Relaxed point defects in IrSi (P213)

Each is one defect in a periodic cell, named by the atoms that it adds and removes. Nearby atoms may have rearranged, and its site needn't be the most stable one. Unless it was free, the lattice is the bulk crystal's, which may come from another functional.

One interstitial H atom (HIr8Si8), relaxed in r2SCAN with the lattice free:
17
Lattice="4.7598 0.0083 -4.7597 0.0083 4.7598 4.7597 4.7597 -4.7597 0.0083" pbc="T T T"
Si 6.725 -2.834 -2.759
Ir 6.786 -0.446 -1.928
Si 4.356 0.378 -1.909
Si 5.178 -2.022 -0.445
Si 5.214 2.769 -0.361
Ir 2.759 1.975 -0.312
Ir 5.108 0.321 0.408
Ir 0.421 0.351 0.421
Si 2.809 -0.48 0.482
Si 7.66 -0.444 0.459
H 5.773 -1.039 1.442
Si 1.997 1.834 2.029
Ir 4.384 2.708 2.026
Ir 4.413 -2.073 2.107
Ir 2.048 4.385 2.794
Si 4.318 0.416 2.897
Ir 2.766 1.968 4.449
